Relaxed structures from a DFT study of the aqueous cleavage of the Si-Ge bond of SiH2(GeH3)-GeH3 (a cluster model of SiGe) by F⁻ with NH4⁺; 3 further explicit waters, its parts already together

They can include metastable forms and fragments. Learned potentials proposed many of the starting structures.

The reactants' complex (1 F, 2 Ge, 18 H, 1 N, 3 O and 1 Si atoms, singlet), relaxed in B3LYP-D4 in a continuum of water:
26
pbc="F F F"
Ge -1.221 2.323 1.27
Si -0.248 1.817 -0.855
Ge 2.132 1.769 -0.652
F 0.764 -2.307 -0.711
N 0.558 -1.286 1.675
O -1.816 -2.215 -0.987
O -2.296 -1.302 1.554
O 1.762 -1.45 -2.96
H -2.71 1.915 1.326
H -0.479 1.577 2.397
H -1.125 3.837 1.557
H -0.74 0.502 -1.34
H -0.65 2.851 -1.846
H 2.56 0.712 0.387
H 2.821 1.43 -1.992
H 2.657 3.141 -0.181
H 0.935 -1.902 2.402
H -0.474 -1.19 1.796
H 1.003 -0.366 1.755
H 0.734 -1.699 0.706
H -0.819 -2.262 -0.933
H -1.995 -1.518 -1.636
H -2.225 -1.594 0.609
H -2.725 -0.433 1.519
H 1.402 -1.746 -2.079
H 2.198 -0.604 -2.78

The products' complex (1 F, 2 Ge, 18 H, 1 N, 3 O and 1 Si atoms, singlet), relaxed in B3LYP-D4 in a continuum of water:
26
pbc="F F F"
Ge -2.598 -0.663 -1.343
Si -0.333 -0.245 -2.045
Ge 0.443 -2.726 1.232
F -0.305 -1.801 -2.908
N -0.491 1.082 1.59
O 2.319 1.196 1.992
O -0.258 1.363 -1.118
O 2.284 2.079 -0.599
H -2.979 -2.165 -1.264
H -2.95 -0.058 0.042
H -3.627 -0.035 -2.324
H -0.11 0.463 -3.338
H 0.807 -0.693 -1.202
H -0.904 -2 1.087
H 0.368 -3.708 2.416
H 1.557 -1.698 1.492
H -0.925 0.182 1.818
H -0.497 1.223 0.539
H 0.505 1.086 1.906
H -1.01 1.833 2.055
H 2.655 0.287 1.977
H 2.405 1.516 1.057
H -0.817 2.064 -1.485
H 1.336 1.884 -0.84
H 0.747 -3.505 -0.059
H 2.377 3.04 -0.678

An intermediate (1 F, 2 Ge, 18 H, 1 N, 3 O and 1 Si atoms, singlet), relaxed in B3LYP-D4 in a continuum of water:
26
pbc="F F F"
Ge 2.331 0.711 1.095
Si 1.026 1.704 -0.642
Ge -1.28 2.009 2.117
F 1.759 1.177 -2.055
N 0.379 -2.474 0.047
O -2.095 -0.846 -2.081
O 0.551 -1.438 -2.565
O -1.946 -0.997 0.697
H 3.462 -0.154 0.494
H 1.46 -0.192 1.989
H 2.97 1.801 1.977
H 1.138 3.175 -0.757
H -0.348 1.205 -0.827
H -0.586 2.501 3.474
H 0.015 2.413 1.217
H -2.015 3.405 1.84
H 0.203 -3.483 0.026
H 1.179 -2.285 0.66
H -0.465 -1.972 0.405
H 0.579 -2.127 -0.923
H -2.373 0.045 -2.344
H -2.108 -0.835 -1.095
H 1.061 -0.61 -2.584
H -0.394 -1.155 -2.497
H -2.683 -1.441 1.145
H -1.82 -0.138 1.188

An intermediate (1 F, 2 Ge, 18 H, 1 N, 3 O and 1 Si atoms, singlet), relaxed in B3LYP-D4 in a continuum of water:
26
pbc="F F F"
Ge -1.158 -0.14 -1.718
Si 0.752 -1.577 -1.786
Ge -1.42 -2.717 1.688
F 0.139 -2.823 -2.748
N -0.271 2.414 1.337
O 1.205 2.65 -1.099
O 1.774 0.003 -0.454
O 0.666 -0.133 2.058
H -2.404 -0.834 -2.314
H -1.513 0.32 -0.292
H -0.902 1.132 -2.561
H 1.105 -2.369 -0.594
H 1.865 -1.152 -2.661
H -0.845 -4.213 1.692
H -2.799 -3.108 2.405
H -2.012 -2.814 0.204
H -1.28 2.395 1.159
H 0.235 2.606 0.446
H 0.035 1.481 1.704
H -0.063 3.148 2.022
H 0.667 2.701 -1.906
H 1.898 3.321 -1.204
H 1.433 -0.048 0.472
H 1.648 0.941 -0.723
H 0.022 -0.905 2.036
H 1.226 -0.281 2.836
